Relaxed structures: Hf2GaC

In Hf2GaC, every Hf atom was replaced by Sc, Zr or Mo. Each began in the structure of Hf2GaC, and the atoms and the lattice relaxed within its symmetry.

Hf2GaC (P63/mmc), relaxed in rev-vdW-DF2 (VASP):
{"group": "P6_3/mmc", "cell": {"a": 3.273, "c": 13.923}, "sites": [["C", "2a", 0, 0, 0], ["Ga", "2c", "1/3", "2/3", 0.25], ["Hf", "4f", "1/3", "2/3", 0.5894]]}

Hf2GaC (P63/mmc), relaxed in MS0 (VASP):
{"group": "P6_3/mmc", "cell": {"a": 3.252, "c": 13.915}, "sites": [["C", "2a", 0, 0, 0], ["Ga", "2c", "1/3", "2/3", 0.25], ["Hf", "4f", "1/3", "2/3", 0.5891]]}

Hf2GaC (P63/mmc), relaxed in HSEsol (our DFT code):
{"group": "P6_3/mmc", "cell": {"a": 3.255, "c": 13.919}, "sites": [["C", "2a", 0, 0, 0], ["Ga", "2c", "1/3", "2/3", 0.25], ["Hf", "4f", "1/3", "2/3", 0.5887]]}

Hf2GaC (P63/mmc), relaxed in optB88-vdW (SIESTA):
{"group": "P6_3/mmc", "cell": {"a": 3.294, "c": 13.983}, "sites": [["C", "2a", 0, 0, 0], ["Ga", "2c", "1/3", "2/3", 0.25], ["Hf", "4f", "1/3", "2/3", 0.5893]]}

Sc2GaC (P63/mmc), relaxed in r2SCAN (our DFT code):
{"group": "P6_3/mmc", "cell": {"a": 3.296, "c": 14.668}, "sites": [["C", "2a", 0, 0, 0], ["Ga", "2c", "1/3", "2/3", 0.25], ["Sc", "4f", "1/3", "2/3", 0.5844]]}

Sc2GaC (P63/mmc), relaxed in PBEsol (our DFT code):
{"group": "P6_3/mmc", "cell": {"a": 3.264, "c": 14.567}, "sites": [["C", "2a", 0, 0, 0], ["Ga", "2c", "1/3", "2/3", 0.25], ["Sc", "4f", "1/3", "2/3", 0.5847]]}

Sc2GaC (P63/mmc), relaxed in rev-vdW-DF2 (VASP):
{"group": "P6_3/mmc", "cell": {"a": 3.288, "c": 14.61}, "sites": [["C", "2a", 0, 0, 0], ["Ga", "2c", "1/3", "2/3", 0.25], ["Sc", "4f", "1/3", "2/3", 0.5849]]}

Sc2GaC (P63/mmc), relaxed in r2SCAN+SOC (our DFT code):
{"group": "P6_3/mmc", "cell": {"a": 3.296, "c": 14.667}, "sites": [["C", "2a", 0, 0, 0], ["Ga", "2c", "1/3", "2/3", 0.25], ["Sc", "4f", "1/3", "2/3", 0.5844]]}

Sc2GaC (P63/mmc), relaxed in HSEsol (our DFT code):
{"group": "P6_3/mmc", "cell": {"a": 3.268, "c": 14.615}, "sites": [["C", "2a", 0, 0, 0], ["Ga", "2c", "1/3", "2/3", 0.25], ["Sc", "4f", "1/3", "2/3", 0.584]]}

Sc2GaC (P63/mmc), relaxed in HSE06 (our DFT code):
{"group": "P6_3/mmc", "cell": {"a": 3.294, "c": 14.737}, "sites": [["C", "2a", 0, 0, 0], ["Ga", "2c", "1/3", "2/3", 0.25], ["Sc", "4f", "1/3", "2/3", 0.5835]]}

Zr2GaC (P63/mmc), relaxed in rev-vdW-DF2 (VASP):
{"group": "P6_3/mmc", "cell": {"a": 3.322, "c": 14.137}, "sites": [["C", "2a", 0, 0, 0], ["Ga", "2c", "1/3", "2/3", 0.25], ["Zr", "4f", "1/3", "2/3", 0.5893]]}

Zr2GaC (P63/mmc), relaxed in MS0 (VASP):
{"group": "P6_3/mmc", "cell": {"a": 3.325, "c": 14.138}, "sites": [["C", "2a", 0, 0, 0], ["Ga", "2c", "1/3", "2/3", 0.25], ["Zr", "4f", "1/3", "2/3", 0.5894]]}

Zr2GaC (P63/mmc), relaxed in r2SCAN+SOC (our DFT code):
{"group": "P6_3/mmc", "cell": {"a": 3.333, "c": 14.142}, "sites": [["C", "2a", 0, 0, 0], ["Ga", "2c", "1/3", "2/3", 0.25], ["Zr", "4f", "1/3", "2/3", 0.5894]]}

Zr2GaC (P63/mmc), relaxed in HSEsol (our DFT code):
{"group": "P6_3/mmc", "cell": {"a": 3.294, "c": 14.108}, "sites": [["C", "2a", 0, 0, 0], ["Ga", "2c", "1/3", "2/3", 0.25], ["Zr", "4f", "1/3", "2/3", 0.5886]]}

Zr2GaC (P63/mmc), relaxed in HSE06 (our DFT code):
{"group": "P6_3/mmc", "cell": {"a": 3.315, "c": 14.217}, "sites": [["C", "2a", 0, 0, 0], ["Ga", "2c", "1/3", "2/3", 0.25], ["Zr", "4f", "1/3", "2/3", 0.5882]]}

Zr2GaC (P63/mmc), relaxed in optB88-vdW (SIESTA):
{"group": "P6_3/mmc", "cell": {"a": 3.343, "c": 14.211}, "sites": [["C", "2a", 0, 0, 0], ["Ga", "2c", "1/3", "2/3", 0.25], ["Zr", "4f", "1/3", "2/3", 0.5891]]}

Mo2GaC (P63/mmc), relaxed in rev-vdW-DF2 (VASP):
{"group": "P6_3/mmc", "cell": {"a": 3.054, "c": 13.107}, "sites": [["C", "2a", 0, 0, 0], ["Ga", "2c", "1/3", "2/3", 0.25], ["Mo", "4f", "1/3", "2/3", 0.589]]}

Mo2GaC (P63/mmc), relaxed in HSEsol (our DFT code):
{"group": "P6_3/mmc", "cell": {"a": 3.01, "c": 13.058}, "sites": [["C", "2a", 0, 0, 0], ["Ga", "2c", "1/3", "2/3", 0.25], ["Mo", "4f", "1/3", "2/3", 0.5886]]}

Mo2GaC (P63/mmc), relaxed in HSE06 (our DFT code):
{"group": "P6_3/mmc", "cell": {"a": 3.03, "c": 13.137}, "sites": [["C", "2a", 0, 0, 0], ["Ga", "2c", "1/3", "2/3", 0.25], ["Mo", "4f", "1/3", "2/3", 0.5881]]}

Mo2GaC (P63/mmc), held on the lattice of Hf2GaC, relaxed in r2SCAN (our DFT code):
{"group": "P6_3/mmc", "cell": {"a": 3.28, "c": 13.912}, "sites": [["C", "2a", 0, 0, 0], ["Ga", "2c", "1/3", "2/3", 0.25], ["Mo", "4f", "1/3", "2/3", 0.5781]]}

Mo2GaC (P63/mmc), held on the lattice of Hf2GaC, relaxed in PBEsol (our DFT code):
{"group": "P6_3/mmc", "cell": {"a": 3.254, "c": 13.883}, "sites": [["C", "2a", 0, 0, 0], ["Ga", "2c", "1/3", "2/3", 0.25], ["Mo", "4f", "1/3", "2/3", 0.5784]]}

Mo2GaC (P63/mmc), held on the lattice of Hf2GaC, relaxed in rev-vdW-DF2 (VASP):
{"group": "P6_3/mmc", "cell": {"a": 3.273, "c": 13.924}, "sites": [["C", "2a", 0, 0, 0], ["Ga", "2c", "1/3", "2/3", 0.25], ["Mo", "4f", "1/3", "2/3", 0.5785]]}

Mo2GaC (P63/mmc), held on the lattice of Hf2GaC, relaxed in r2SCAN+SOC (our DFT code):
{"group": "P6_3/mmc", "cell": {"a": 3.276, "c": 13.9}, "sites": [["C", "2a", 0, 0, 0], ["Ga", "2c", "1/3", "2/3", 0.25], ["Mo", "4f", "1/3", "2/3", 0.5784]]}

Mo2GaC (P63/mmc), held on the lattice of Hf2GaC, relaxed in HSEsol (our DFT code):
{"group": "P6_3/mmc", "cell": {"a": 3.254, "c": 13.922}, "sites": [["C", "2a", 0, 0, 0], ["Ga", "2c", "1/3", "2/3", 0.25], ["Mo", "4f", "1/3", "2/3", 0.5762]]}

Mo2GaC (P63/mmc), held on the lattice of Hf2GaC, relaxed in HSE06 (our DFT code):
{"group": "P6_3/mmc", "cell": {"a": 3.278, "c": 14.036}, "sites": [["C", "2a", 0, 0, 0], ["Ga", "2c", "1/3", "2/3", 0.25], ["Mo", "4f", "1/3", "2/3", 0.5753]]}
